Relaxed crystal structures

Zn2TiON2 (Cmc21), relaxed in r2SCAN:
{"group": "Cmc2_1", "cell": {"a": 3.264, "b": 16.864, "c": 5.181}, "sites": [["Ti", "4a", 0, 0.4432, 0], ["Zn", "4a", 0, 0.1087, 0.0051], ["Zn", "4a", 0, 0.7773, 0.0104], ["N", "4a", 0, 0.4504, 0.3709], ["N", "4a", 0, 0.109, 0.3966], ["O", "4a", 0, 0.7789, 0.3967]]}
